Relaxed surfaces of Rh2ReC3Ti2Mo (R3m)

Miller indices refer to the conventional cell with roughly a = 2.9 Å, c = 41.8 Å. A slab's termination, or an adsorbate's site, needn't be the most stable one. Unless it was free, the lattice is the bulk crystal's, which may come from another functional.

A (0001) slab (3 C, 1 Mo, 1 Re, 2 Rh and 2 Ti atoms), relaxed in r2SCAN with the first 5 atoms held:
9
Lattice="2.9397 0 0 -1.4699 2.5459 0 0 0 26.4323" pbc="T T F"
Rh 0 0 6.138
Re 0 1.697 8.139
C 0 0 9.339
Ti 1.47 0.849 10.689
C 0 1.697 11.933
Ti 0 0 13.217
C 1.47 0.849 14.522
Mo 0 1.697 15.756
Rh 1.47 0.849 17.766

A (0001) slab with H2O added as an adsorbate (21 C, 2 H, 7 Mo, 1 O, 7 Re, 14 Rh and 14 Ti atoms), relaxed in r2SCAN with the first 35 atoms held:
66
Lattice="-1.4699 7.6377 0 -7.3494 2.5459 0 0 0 26.4323" pbc="T T F"
Rh -1.47 0.849 6.156
Rh -5.879 3.395 6.156
Rh -2.94 3.395 6.156
Rh -7.349 5.94 6.156
Rh -4.41 5.94 6.156
Rh -1.47 5.94 6.156
Rh -5.879 8.486 6.156
Mo -2.94 1.697 8.165
Mo -7.349 4.243 8.165
Mo -4.41 4.243 8.165
Mo -1.47 4.243 8.165
Mo -5.879 6.789 8.165
Mo -2.94 6.789 8.165
Mo -7.349 9.335 8.165
C -1.47 0.849 9.399
C -5.879 3.395 9.399
C -2.94 3.395 9.399
C -7.349 5.94 9.399
C -4.41 5.94 9.399
C -1.47 5.94 9.399
C -5.879 8.486 9.399
Ti 0 0 10.703
Ti -4.41 2.546 10.703
Ti -1.47 2.546 10.703
Ti -5.879 5.092 10.703
Ti -2.94 5.092 10.703
Ti -7.349 7.638 10.703
Ti -4.41 7.638 10.703
C -2.94 1.697 11.999
C -7.349 4.243 11.999
C -4.41 4.243 11.999
C -1.47 4.243 11.999
C -5.879 6.789 11.999
C -2.94 6.789 11.999
C -7.349 9.335 11.999
Ti -1.472 0.85 13.244
Ti -5.877 3.395 13.244
Ti -2.939 3.395 13.245
Ti -7.349 5.939 13.241
Ti -4.409 5.941 13.241
Ti -1.47 5.938 13.244
Ti -5.879 8.486 13.241
C 0 0 14.598
C -4.415 2.547 14.593
C -1.469 2.541 14.591
C -5.878 5.088 14.59
C -2.936 5.095 14.591
C -7.353 7.639 14.591
C -4.407 7.641 14.589
Re -2.942 1.7 15.783
Re -7.346 4.245 15.799
Re -4.407 4.243 15.786
Re -1.471 4.241 15.784
Re -5.88 6.79 15.783
Re -2.942 6.788 15.799
Re -7.348 9.333 15.805
Rh 0 0 17.827
Rh -4.376 2.544 17.799
Rh -1.475 2.568 17.796
Rh -5.867 5.12 17.796
Rh -2.956 5.071 17.797
Rh -7.335 7.608 17.797
Rh -4.433 7.63 17.793
O -0.14 0.075 20.088
H -0.296 1.022 20.22
H -2.472 7.294 20.223

A (0001) slab with H2O added as an adsorbate (21 C, 2 H, 7 Mo, 1 O, 7 Re, 14 Rh and 14 Ti atoms), relaxed in r2SCAN with the first 35 atoms held:
66
Lattice="-1.4699 7.6377 0 -7.3494 2.5459 0 0 0 26.4323" pbc="T T F"
Rh 0 0 6.138
Rh -4.41 2.546 6.138
Rh -1.47 2.546 6.138
Rh -5.879 5.092 6.138
Rh -2.94 5.092 6.138
Rh -7.349 7.638 6.138
Rh -4.41 7.638 6.138
Re -2.94 1.697 8.139
Re -7.349 4.243 8.139
Re -4.41 4.243 8.139
Re -1.47 4.243 8.139
Re -5.879 6.789 8.139
Re -2.94 6.789 8.139
Re -7.349 9.335 8.139
C 0 0 9.339
C -4.41 2.546 9.339
C -1.47 2.546 9.339
C -5.879 5.092 9.339
C -2.94 5.092 9.339
C -7.349 7.638 9.339
C -4.41 7.638 9.339
Ti -1.47 0.849 10.689
Ti -5.879 3.395 10.689
Ti -2.94 3.395 10.689
Ti -7.349 5.94 10.689
Ti -4.41 5.94 10.689
Ti -1.47 5.94 10.689
Ti -5.879 8.486 10.689
C -2.94 1.697 11.933
C -7.349 4.243 11.933
C -4.41 4.243 11.933
C -1.47 4.243 11.933
C -5.879 6.789 11.933
C -2.94 6.789 11.933
C -7.349 9.335 11.933
Ti 0 0.001 13.219
Ti -4.41 2.546 13.218
Ti -1.47 2.546 13.22
Ti -5.879 5.091 13.219
Ti -2.939 5.092 13.219
Ti -7.349 7.637 13.22
Ti -4.41 7.638 13.222
C -1.469 0.849 14.527
C -5.88 3.394 14.516
C -2.942 3.394 14.525
C -7.347 5.938 14.527
C -4.41 5.94 14.526
C -1.47 5.942 14.526
C -5.88 8.488 14.527
Mo -2.939 1.699 15.756
Mo -7.344 4.241 15.759
Mo -4.414 4.241 15.758
Mo -1.47 4.242 15.758
Mo -5.881 6.789 15.757
Mo -2.939 6.788 15.755
Mo -7.35 9.34 15.759
Rh -1.494 0.848 17.772
Rh -5.878 3.398 17.79
Rh -2.914 3.396 17.77
Rh -1.481 5.918 17.77
Rh -7.363 5.966 17.771
Rh -4.399 5.964 17.772
Rh -5.867 8.464 17.772
O -6.015 3.361 20.125
H -6.351 2.461 20.237
H -6.792 3.928 20.229

A (0001) slab with NH3 added as an adsorbate (21 C, 3 H, 7 Mo, 1 N, 7 Re, 14 Rh and 14 Ti atoms), relaxed in r2SCAN with the first 35 atoms held:
67
Lattice="-1.4699 7.6377 0 -7.3494 2.5459 0 0 0 26.4323" pbc="T T F"
Rh -1.47 0.849 6.156
Rh -5.879 3.395 6.156
Rh -2.94 3.395 6.156
Rh -7.349 5.94 6.156
Rh -4.41 5.94 6.156
Rh -1.47 5.94 6.156
Rh -5.879 8.486 6.156
Mo -2.94 1.697 8.165
Mo -7.349 4.243 8.165
Mo -4.41 4.243 8.165
Mo -1.47 4.243 8.165
Mo -5.879 6.789 8.165
Mo -2.94 6.789 8.165
Mo -7.349 9.335 8.165
C -1.47 0.849 9.399
C -5.879 3.395 9.399
C -2.94 3.395 9.399
C -7.349 5.94 9.399
C -4.41 5.94 9.399
C -1.47 5.94 9.399
C -5.879 8.486 9.399
Ti 0 0 10.703
Ti -4.41 2.546 10.703
Ti -1.47 2.546 10.703
Ti -5.879 5.092 10.703
Ti -2.94 5.092 10.703
Ti -7.349 7.638 10.703
Ti -4.41 7.638 10.703
C -2.94 1.697 11.999
C -7.349 4.243 11.999
C -4.41 4.243 11.999
C -1.47 4.243 11.999
C -5.879 6.789 11.999
C -2.94 6.789 11.999
C -7.349 9.335 11.999
Ti -1.47 0.847 13.245
Ti -5.88 3.395 13.241
Ti -2.941 3.396 13.245
Ti -7.348 5.941 13.245
Ti -4.41 5.94 13.246
Ti -1.47 5.94 13.241
Ti -5.879 8.487 13.241
C -4.407 2.55 14.59
C -1.47 2.546 14.593
C -5.885 5.094 14.592
C -2.939 5.086 14.591
C -7.347 7.634 14.59
C -4.405 7.641 14.591
C -1.474 7.638 14.591
Re -2.944 1.698 15.799
Re -7.348 4.24 15.799
Re -4.412 4.245 15.784
Re -1.468 4.246 15.799
Re -5.876 6.79 15.784
Re -2.941 6.786 15.784
Re -7.349 9.335 15.785
Rh -1.471 2.547 17.836
Rh -4.44 2.55 17.796
Rh -5.85 5.097 17.8
Rh -2.958 5.115 17.799
Rh -4.42 7.61 17.8
Rh -7.331 7.661 17.796
Rh -8.808 10.156 17.796
N -1.473 2.549 20.002
H -1.419 1.596 20.344
H -2.326 2.979 20.341
H -0.675 3.073 20.343

A (0001) slab with NH3 added as an adsorbate (21 C, 3 H, 7 Mo, 1 N, 7 Re, 14 Rh and 14 Ti atoms), relaxed in r2SCAN with the first 35 atoms held:
67
Lattice="-1.4699 7.6377 0 -7.3494 2.5459 0 0 0 26.4323" pbc="T T F"
Rh 0 0 6.138
Rh -4.41 2.546 6.138
Rh -1.47 2.546 6.138
Rh -5.879 5.092 6.138
Rh -2.94 5.092 6.138
Rh -7.349 7.638 6.138
Rh -4.41 7.638 6.138
Re -2.94 1.697 8.139
Re -7.349 4.243 8.139
Re -4.41 4.243 8.139
Re -1.47 4.243 8.139
Re -5.879 6.789 8.139
Re -2.94 6.789 8.139
Re -7.349 9.335 8.139
C 0 0 9.339
C -4.41 2.546 9.339
C -1.47 2.546 9.339
C -5.879 5.092 9.339
C -2.94 5.092 9.339
C -7.349 7.638 9.339
C -4.41 7.638 9.339
Ti -1.47 0.849 10.689
Ti -5.879 3.395 10.689
Ti -2.94 3.395 10.689
Ti -7.349 5.94 10.689
Ti -4.41 5.94 10.689
Ti -1.47 5.94 10.689
Ti -5.879 8.486 10.689
C -2.94 1.697 11.933
C -7.349 4.243 11.933
C -4.41 4.243 11.933
C -1.47 4.243 11.933
C -5.879 6.789 11.933
C -2.94 6.789 11.933
C -7.349 9.335 11.933
Ti -4.409 2.546 13.22
Ti -1.47 2.545 13.22
Ti -5.879 5.092 13.223
Ti -2.939 5.093 13.219
Ti -7.351 7.638 13.219
Ti -4.41 7.638 13.22
Ti -1.469 7.637 13.219
C -1.468 0.846 14.526
C -5.88 3.393 14.527
C -2.938 3.398 14.526
C -7.35 5.941 14.527
C -4.409 5.941 14.527
C -1.47 5.94 14.511
C -5.883 8.486 14.526
Mo -2.94 1.697 15.759
Mo -7.352 4.242 15.756
Mo -4.407 4.242 15.756
Mo -1.47 4.251 15.755
Mo -5.879 6.792 15.756
Mo -2.933 6.785 15.755
Mo -7.357 9.331 15.755
Rh -1.485 0.874 17.772
Rh -5.866 3.426 17.774
Rh -2.954 3.368 17.772
Rh -7.329 5.913 17.774
Rh -4.443 5.936 17.774
Rh -1.47 5.94 17.806
Rh -5.85 8.487 17.772
N -1.47 5.94 20.019
H -2.305 5.485 20.368
H -1.446 6.892 20.368
H -8.007 7.99 20.368
